Relaxed structures: amorphous Ti42Nb32Bi26 oxide

A learned potential made each cell by melting and quenching, and DFT then relaxed it at 0 K.

A cell of the glass, with its volume free (Bi9Nb11O69Ti14), relaxed in r2SCAN+rVV10:
103
Lattice="11.1268 0 0 0 11.1268 0 0 0 11.1268" pbc="T T T"
O 7.546 9.372 0.153
Bi 2.713 3.196 0.454
Nb 6.306 3.626 0.578
Bi 2.646 9.146 0.659
O 5.387 10.412 0.818
O 9.903 2.988 0.915
O 5.121 4.991 0.852
O 2.927 0.702 1.06
O 7.849 0.582 1.228
Nb 0.829 0.818 1.27
Ti 9.149 4.811 1.262
O 1.744 7.216 1.51
O 5.316 2.157 1.557
O 11.062 5.569 1.784
O 7.725 3.398 1.981
Nb 4.564 0.562 2.138
O 1.301 2.352 2.1
Ti 7.029 9.855 2.057
Ti 8.782 1.806 2.167
O 1.115 10.159 2.186
O 8.298 5.974 2.332
Bi 4.057 6.025 2.408
O 10.43 0.707 2.492
O 6.485 8.186 2.573
O 3.716 9.713 2.621
O 3.503 3.99 2.782
O 8.663 9.957 2.943
O 10.698 8.306 3.191
O 6.105 11.029 3.217
Nb 0.652 6.638 3.288
Ti 7.244 6.782 3.537
Nb 10.421 10.087 3.541
O 3.668 1.245 3.69
O 5.64 5.809 3.847
O 8.574 1.688 3.926
Ti 2.45 9.83 3.909
O 2.114 5.774 4.01
O 1.895 8.203 4.212
Ti 3.766 3.053 4.306
O 10.416 5.872 4.336
O 1.052 10.982 4.437
O 5.626 2.919 4.591
O 8.263 7.897 4.601
Bi 6.994 1.132 5.178
O 7.782 5.526 5.151
O 9.937 10.014 5.448
O 2.524 2.472 5.646
O 4.089 4.611 5.564
Bi 3.592 6.902 5.64
O 3.265 10.379 5.576
Nb 9.344 6.815 5.715
Ti 1.928 0.787 5.833
Nb 6.223 4.489 5.752
O 7.554 3.101 6.174
O 0.154 1.043 6.337
O 11.054 7.39 6.349
O 5.747 6.522 6.5
O 5.957 9.633 6.617
Bi 10.156 3.121 6.949
O 9.726 5.338 7.016
O 8.567 0.773 7.084
Nb 10.112 10.844 7.139
O 5.137 0.961 7.228
O 0.88 4.145 7.34
O 2.415 6.192 7.279
O 8.309 7.619 7.259
Ti 6.523 7.998 7.257
Ti 0.542 6.005 7.443
Nb 4.302 10.41 7.35
O 5.677 4.017 7.519
O 3.869 8.308 7.474
O 2.466 0.387 7.619
Bi 3.361 4.048 7.744
O 0.334 9.821 8.086
Bi 6.718 2.029 8.412
O 10.954 1.426 8.679
O 6.086 8.016 9.03
O 9.709 3.735 9.075
O 11.054 6.423 9.081
O 9.248 10.193 9.074
Ti 1.667 1.108 9.174
O 4.176 5.602 9.211
Bi 8.812 5.763 9.159
Nb 3.902 7.377 9.233
O 4.284 10.107 9.214
O 2.934 2.375 9.391
O 6.702 11.028 9.542
Ti 10.965 9.872 9.881
O 2.2 7.485 9.984
O 8.408 1.715 10.057
Ti 10.112 2.326 10.24
O 5.702 2.873 10.157
Ti 5.834 9.532 10.351
O 1.488 10.794 10.354
Ti 8.304 10.995 10.532
O 0.905 2.119 10.779
O 1.588 4.941 10.792
O 11.119 8.455 10.926
O 7.811 4.634 10.957
O 9.788 6.014 11.048
O 4.558 8.084 10.959
O 10.277 0.229 11.075
Nb 0.611 6.465 11.105

A cell of the glass, with its volume free (Bi8Nb10O65Ti14), relaxed in r2SCAN+rVV10:
97
Lattice="10.9759 0 0 0 10.9759 0 0 0 10.9759" pbc="T T T"
O 10.906 5.32 0.002
O 2.496 5.109 0.097
O 0.279 9.77 0.42
Ti 9.323 6.193 0.517
O 1.4 1.497 0.566
O 9.25 8.025 0.602
O 4.26 0.582 0.696
O 1.411 7.442 0.779
Nb 2.122 9.303 0.771
O 8.314 2.448 0.875
O 5.056 5.889 0.993
O 5.101 3.054 1.321
O 7.877 5.286 1.32
O 6.491 8.015 1.328
Ti 6.943 3.512 1.504
O 3.756 8.376 1.546
Ti 9.725 9.676 1.556
Nb 1.266 5.772 1.682
O 1.196 3.799 1.755
Ti 6.459 6.322 2.195
O 10.162 0.432 2.34
Nb 4.926 1.163 2.281
O 10.482 6.069 2.338
O 7.995 10.2 2.3
O 2.094 10.301 2.315
O 6.768 1.826 2.696
Bi 1.334 1.285 2.803
O 10.421 8.706 2.916
O 5.379 10.336 2.943
Ti 6.684 9.115 3.014
Ti 8.572 1.123 3.051
O 2.45 6.236 3.101
O 3.539 1.804 3.223
O 6.452 4.588 3.162
O 7.988 7.226 3.196
Ti 3.655 7.7 3.291
O 9.332 2.838 3.453
O 5.393 7.317 3.503
Ti 9.69 7.206 3.657
O 8.475 0.586 4.728
O 3.129 8.595 4.724
Ti 10.127 3.595 4.838
O 10.079 5.485 4.834
O 6.929 9.059 4.854
O 2.11 0.445 5.02
O 0.859 3.017 5.031
Ti 6.179 4.523 5.01
O 4.545 5.237 5.212
O 9.714 7.936 5.382
O 6.352 2.894 5.641
Bi 2.555 5.124 5.746
O 4.804 10.504 5.75
O 7.561 5.421 5.877
Ti 3.039 10.061 6.003
O 9.316 2.812 6.315
Nb 2.01 1.805 6.406
Ti 9.11 6.148 6.436
Nb 5.901 9.036 6.422
Bi 7.654 1.376 6.515
O 3.114 3.268 6.608
O 1.191 9.479 6.622
O 5.737 7.197 6.944
Nb 10.666 8.533 6.963
O 0.342 6.875 7.252
O 2.894 0.502 7.41
O 0.524 1.867 7.531
O 8.606 7.52 7.53
O 4.01 8.901 7.494
O 9.779 4.913 7.628
O 2.931 6.202 7.579
O 6.945 9.833 7.687
Ti 4.344 7.216 8.211
Nb 10.202 3.173 8.264
O 9.271 1.151 8.405
O 10.175 9.245 8.664
Bi 7.012 5.112 8.829
O 1.003 4.085 8.91
O 8.398 3.295 9.053
O 4.656 4.972 9.12
Bi 1.378 6.234 9.281
Bi 8.002 8.524 9.407
O 6.061 7.143 9.507
Bi 0.1 0.085 9.578
Bi 4.407 0.226 9.563
O 6.566 1.147 9.779
O 8.539 6.26 9.865
O 3.533 7.496 9.912
Nb 8.26 1.568 10.136
O 10.58 2.475 10.122
O 2.532 10.096 10.131
O 3.191 2.871 10.276
O 5.438 9.506 10.335
O 6.423 4.008 10.618
O 9.1 10.903 10.706
Nb 4.409 4.298 10.794
Nb 1.333 3.223 10.855
Ti 5.049 7.894 10.969

A cell of the glass, with its volume free (Bi9Nb11O69Ti14), relaxed in r2SCAN+rVV10:
103
Lattice="11.1148 0 0 0 11.1148 0 0 0 11.1148" pbc="T T T"
Ti 3.692 9.141 0.128
O 1.877 9.912 0.195
Ti 7.138 7.474 0.29
O 3.977 4.822 0.363
O 8.283 5.993 0.409
O 5.615 8.615 0.653
Ti 6.652 10.289 0.728
O 4.633 10.86 0.68
Ti 3.725 1.36 0.765
O 10.472 4.424 0.832
O 8.14 0.518 0.884
O 2.508 2.922 0.94
O 8.135 9.037 0.938
O 7.795 3.303 1.112
Bi 10.451 6.597 1.595
O 11.015 9.024 1.64
Ti 9.551 10.418 1.736
O 4.945 2.241 1.809
Nb 4.287 4.031 2.04
O 2.648 0.54 2.129
O 3.275 9.143 2.065
Ti 1.448 10.178 2.178
O 0.049 0.321 2.303
O 1.33 6.197 2.349
O 6.903 7.01 2.263
O 6.258 10.876 2.521
O 5.808 4.784 2.59
Bi 0.612 2.414 2.7
Bi 7.588 1.704 2.85
Ti 4.481 10.6 2.92
Bi 4.358 7.404 3.008
O 9.61 2.659 3.31
O 8.761 10.847 3.276
O 3.141 4.479 3.452
O 9.283 5.838 3.7
Nb 7.181 5.958 3.759
Ti 1.673 5.643 3.995
O 4.995 9.137 3.996
O 1.666 9.816 4.01
O 4.321 0.681 4.189
O 7.595 4.106 4.314
O 0.329 4.301 4.253
O 2.791 7.157 4.542
Ti 9.42 4.035 4.578
O 1.512 2.104 4.65
O 5.578 6.313 4.712
O 7.919 7.543 4.847
O 0.424 6.752 4.968
O 10.467 8.847 5.115
Bi 7.149 9.826 5.104
O 6.912 1.092 5.17
Ti 1.459 8.402 5.188
Ti 9.653 6.997 5.358
Bi 2.779 0.486 5.666
O 10.161 2.945 5.949
Ti 0.952 3.416 5.974
O 5.13 3.395 6.121
O 2.054 4.932 6.187
O 3.097 9.235 6.242
O 9.318 5.37 6.267
Bi 4.571 5.418 6.522
O 0.383 0.039 6.555
Nb 6.22 1.972 6.618
O 8.674 10.453 6.576
Nb 10.325 9.745 6.843
O 0.994 8.428 7.003
O 4.699 0.744 7.126
O 1.92 2.21 7.133
O 7.763 3.163 7.09
O 6.192 9.541 7.142
O 9.365 7.739 7.173
O 6.532 6.129 7.468
Nb 9.44 3.439 7.844
O 0.17 4.095 7.782
Bi 1.08 6.085 8.072
Nb 2.739 9.071 8.08
O 6.864 1.037 8.218
Ti 0.91 1.16 8.18
O 10.204 1.606 8.157
Nb 8.126 6.655 8.17
O 3.429 7.02 8.238
Ti 5.651 10.673 8.344
O 2.058 10.818 8.438
O 10.436 9.754 8.805
O 4.079 4.387 8.92
O 8.962 5.124 8.996
O 4.203 9.558 9.318
O 1.528 8.306 9.357
Bi 8.703 0.517 9.641
O 7.826 7.764 9.584
O 1.244 2.286 9.708
O 8.874 2.807 9.731
O 1.918 5.206 9.86
Nb 4.114 6.069 9.878
O 6.641 10.493 10.032
O 3.921 1.953 10.154
Nb 2.632 3.406 10.165
O 5.832 6.428 10.339
Nb 0.177 9.141 10.482
O 10.621 7.434 10.673
O 10.318 10.76 11.036
Nb 8.833 4.211 11.11
O 3.356 7.4 11.087

A cell of the glass, with its volume free (Bi9Nb11O69Ti14), relaxed in r2SCAN+rVV10:
103
Lattice="10.9971 0 0 0 10.9971 0 0 0 10.9971" pbc="T T T"
O 6.528 2.889 0.031
O 0.472 3.732 0.055
Nb 0.527 8.428 0.053
Nb 5.968 6.809 0.387
O 10.751 0.919 0.471
Ti 7.855 4.115 0.749
O 4.069 6.222 0.657
O 9.839 7.357 0.792
O 8.598 10.213 0.874
O 5.039 8.413 1.018
O 1.444 6.944 1.085
O 9.047 2.612 1.209
O 6.11 5.059 1.422
O 4.691 1.374 1.484
Ti 3.305 7.826 1.484
O 0.303 9.394 1.579
Ti 5.303 3.181 1.703
Ti 9.224 0.833 1.778
O 7.153 7.261 1.948
O 2.187 4.587 1.951
O 8.652 5.042 2.149
Bi 10.967 5.606 2.174
Bi 1.42 0.159 2.371
Bi 8.856 8.521 2.521
Bi 5.66 10.608 2.471
O 3.101 9.355 2.641
O 6.812 3.197 2.671
O 7.675 0.516 2.925
O 10.427 0.717 3.051
O 4.193 3.651 3.111
O 3.08 6.921 3.218
Nb 7.113 5.591 3.347
Ti 2.918 5.089 3.527
O 10.442 7.316 3.468
O 2.581 1.48 4
O 5.336 1.23 4.086
O 1.04 5.061 4.123
O 5.389 5.86 4.07
O 5.192 8.911 4.134
O 1.377 10.181 4.346
O 7.617 7.112 4.368
Bi 7.406 2.012 4.613
Nb 3.038 8.615 4.582
O 7.89 4.519 4.749
Nb 4.092 2.509 4.838
Ti 5.828 7.541 5.143
O 2.953 4.127 5.266
Ti 10.646 7.713 5.302
O 1.499 7.752 5.33
O 9.31 9.066 5.396
Ti 2.026 0.496 5.52
O 9.294 0.73 5.634
O 4.01 7.407 5.731
O 5.533 3.327 5.808
Ti 0.897 4.198 5.76
O 3.374 10.106 5.81
O 0.975 2.224 5.865
O 10.225 6.09 5.887
O 6.828 0.29 6.07
O 10.13 3.555 6.213
O 3.499 1.551 6.404
O 6.816 8.702 6.396
Nb 8.261 10.15 6.563
Bi 8.533 5.062 6.706
Nb 10.355 1.677 6.889
O 6.179 6.433 6.852
O 0.909 0.117 7.046
O 1.316 5.077 7.248
Bi 4.765 4.92 7.251
O 10.908 8.14 7.339
Bi 4.907 10.953 7.293
O 8.391 2.394 7.497
O 9.642 10.773 7.864
Ti 1.26 6.806 7.986
Ti 6.628 7.932 8.217
O 2.135 8.636 8.163
O 8.311 7.075 8.323
Nb 0.287 9.753 8.289
O 6.428 4.209 8.435
O 4.909 8.969 8.351
O 7.422 9.811 8.396
O 10.839 2.094 8.713
O 3.065 6.39 8.662
O 5.779 1.604 8.786
Nb 7.381 2.723 9.015
Ti 3.565 8.067 9.188
O 5.479 6.882 9.485
O 3.506 0.471 9.58
O 0.5 6.686 9.557
O 9.983 8.785 9.74
O 8.369 1.099 9.93
O 8.796 3.724 9.993
O 0.973 10.08 9.959
Ti 8.777 7.292 10.098
Ti 7.685 10.445 10.263
Nb 4.723 1.412 10.428
O 7.314 8.324 10.389
Nb 10.316 2.437 10.512
O 7.738 5.828 10.744
Bi 2.481 4.833 10.822
O 2.659 8.525 10.793
O 3.976 3.186 10.896
O 6.055 10.912 10.882

A cell of the glass, with its volume free (Bi8Nb10O65Ti14), relaxed in r2SCAN+rVV10:
97
Lattice="10.9077 0 0 0 10.9077 0 0 0 10.9077" pbc="T T T"
O 9.235 4.753 0.239
O 9.605 10.34 0.247
O 0.013 1.573 0.325
O 3.642 2.971 0.447
O 3.502 7.477 0.435
Nb 1.85 2.364 0.599
Nb 1.537 7.604 0.64
O 0.038 6.5 0.794
O 5.924 1.276 1.115
Nb 0.396 10.544 1.078
O 2.096 0.618 1.263
Nb 5.359 2.991 1.294
O 5.765 7.737 1.253
O 7.327 3.561 1.443
Bi 8.02 0.735 1.666
Ti 4.319 6.722 2.091
O 1.285 8.881 2.098
O 4.763 4.88 2.163
O 2.352 6.206 2.16
O 8.422 7.259 2.185
O 1.488 3.347 2.261
Bi 8.818 5.084 2.347
O 7.279 9.798 2.26
O 10.486 0.05 2.676
Ti 7.011 8.123 2.731
O 4.737 2.671 3.197
Ti 1.69 4.865 3.239
O 5.89 6.499 3.435
O 3.928 7.876 3.455
O 10.901 5.68 3.625
O 7.566 1.333 3.818
O 2.666 10.851 3.75
O 9.553 3.42 3.969
Nb 5.256 4.581 4.15
Bi 0.691 1.309 4.255
Bi 2.019 8.912 4.285
O 6.968 4.005 4.35
O 3.121 4.751 4.401
Bi 4.349 0.984 4.641
O 6.769 8.411 4.729
O 1.059 3.825 5.032
Ti 5.143 7.564 5.008
Nb 8.273 2.402 5.103
Ti 10.444 4.709 5.153
O 0.56 10.348 5.329
O 2.609 1.816 5.611
O 5.033 5.861 5.62
O 3.969 9.019 5.57
O 8.772 9.674 5.599
O 9.774 1.351 5.676
O 4.678 3.272 5.675
Ti 2.682 3.806 6.164
O 8.961 4.25 6.296
O 10.782 6.01 6.529
O 7.036 2.232 6.598
Ti 7.514 8.775 6.581
Nb 10.146 10.245 6.795
O 7.832 6.831 7.018
O 5.625 7.913 7.04
O 0.205 8.563 7.13
O 6.478 10.259 7.229
O 3.599 0.045 7.305
O 1.175 2.846 7.333
O 2.408 5.32 7.255
Ti 5.485 2.992 7.391
Ti 9.158 5.515 7.649
Nb 4.072 9.137 7.563
Nb 2.228 1.363 7.834
O 3.587 2.971 7.802
Ti 0.897 7.064 7.786
O 2.602 8.113 7.766
O 0.645 0.267 7.891
O 8.983 0.636 7.945
O 5.541 4.69 7.893
O 8.799 9.089 7.997
Ti 6.342 6.363 8.194
Nb 7.132 0.533 8.595
O 5.657 1.664 8.729
O 10.079 4.296 8.76
O 7.731 5.224 8.937
O 10.188 6.756 8.889
Bi 10.284 2.091 9.074
O 4.631 6.676 9.143
Bi 3.291 4.887 9.22
O 4.606 9.428 9.424
O 1.587 6.435 9.64
O 6.806 7.6 9.592
O 2.21 1.561 9.65
O 8.08 2.285 9.751
O 7.267 10.321 10.035
Bi 8.779 8.577 10.089
Ti 10.847 5.325 10.177
Ti 7.61 3.922 10.392
O 1.148 3.953 10.439
Ti 5.124 8.001 10.355
O 5.81 4.028 10.502
O 0.909 9.062 10.572

A cell of the glass, with its volume free (Bi9Nb11O69Ti14), relaxed in r2SCAN+rVV10:
103
Lattice="11.1272 0 0 0 11.1272 0 0 0 11.1272" pbc="T T T"
Ti 1.515 3.15 0.193
O 5.72 7.98 0.361
O 0.013 9.988 0.387
O 10.25 5.704 0.452
O 3.061 7.575 0.46
Nb 1.343 8.486 0.501
O 3.406 3.655 0.647
Nb 3.275 5.726 0.806
O 2.46 10.199 0.809
O 0.843 1.413 1.102
O 9.18 8.151 1.195
Ti 4.75 2.609 1.329
O 6.635 3.776 1.33
O 3.721 1.243 1.769
O 0.685 3.587 1.844
Ti 9.513 9.988 1.759
O 5.247 10.051 1.757
Nb 7.914 2.419 1.868
O 9.459 0.886 1.989
O 4.817 6.011 1.98
O 0.694 7.735 2.007
Nb 5.179 8.158 2.223
O 6.692 1.143 2.294
O 2.175 5.666 2.262
Ti 10.879 1.956 2.541
O 6.856 7.045 2.503
Ti 3.563 10.702 2.523
Bi 0.023 5.549 2.552
O 7.899 9.857 2.571
O 9.456 3.229 2.78
Nb 6.396 5.107 2.881
O 4.778 3.513 3.041
O 3.499 8.695 2.954
O 10.456 9.64 3.276
O 8.328 5.551 3.572
Ti 6.483 10.706 3.564
O 7.186 3.325 3.691
O 2.163 10.9 3.815
O 4.743 0.271 3.962
Bi 8.1 7.904 4.042
O 6.015 8.827 3.956
Bi 1.174 8.81 4.137
O 0.034 1.331 4.191
Ti 8.713 3.997 4.601
O 5.824 5.586 4.557
Bi 4.867 2.387 4.844
O 0.516 6.747 4.813
O 2.729 2.275 4.898
O 10.524 4.353 4.946
O 7.366 11.115 5.005
Nb 1.649 0.866 5.398
O 8.674 2.356 5.678
Bi 9.463 0.31 5.95
O 0.616 10.089 5.917
O 1.994 4.787 6.102
O 7.37 7.405 6.131
O 7.859 4.643 6.182
Nb 0.29 5.506 6.177
Nb 6.006 5.746 6.516
O 4.906 4.246 6.629
O 0.243 1.374 6.705
O 4.659 6.963 6.69
O 2.88 0.365 6.81
O 9.991 6.845 6.814
Bi 4.454 9.049 7.127
Ti 8.439 3.21 7.338
O 2.514 8.34 7.313
O 8.975 9.298 7.523
O 10.17 3.876 7.686
Nb 8.53 7.557 7.737
Bi 0.744 9.158 7.947
O 9.208 1.517 8.009
O 1.792 2.686 8.045
Bi 3.065 4.493 7.959
O 0.873 5.721 8.169
Ti 0.002 2.387 8.335
O 6.825 6.176 8.278
O 4.243 2.498 8.4
O 7.004 3.034 8.416
Ti 3.058 1.004 8.57
O 4.618 0.127 8.984
O 5.28 8.431 8.996
O 7.183 0.444 9.076
Ti 5.79 1.814 9.153
O 1.845 10.594 9.18
O 9.59 6.434 9.257
O 10.816 0.941 9.727
O 7.824 8.135 9.722
Ti 0.142 5.537 9.794
Ti 5.952 6.743 9.936
Nb 8.866 0.867 9.971
O 0.159 3.539 10.034
O 4.552 5.721 10.184
O 0.695 7.572 10.164
O 2.333 1.684 10.328
Bi 6.221 9.867 10.392
O 1.773 5.128 10.761
Ti 1.273 0.187 10.905
O 5.586 1.97 10.898
Nb 8.798 6.906 11.005
O 8.605 10.53 11.029
O 8.479 2.301 11.086
O 7.26 5.907 11.091
